Relaxed crystal structures

NiPd2 (I4/mmm), relaxed in r2SCAN:
{"group": "I4/mmm", "cell": {"a": 2.742, "c": 10.868}, "sites": [["Ni", "2a", 0, 0, 0], ["Pd", "4e", 0, 0, 0.3438]]}

Pd2Bi (I4/mmm), relaxed in r2SCAN:
{"group": "I4/mmm", "cell": {"a": 3.615, "c": 8.535}, "sites": [["Pd", "4e", 0, 0, 0.33], ["Bi", "2a", 0, 0, 0]]}
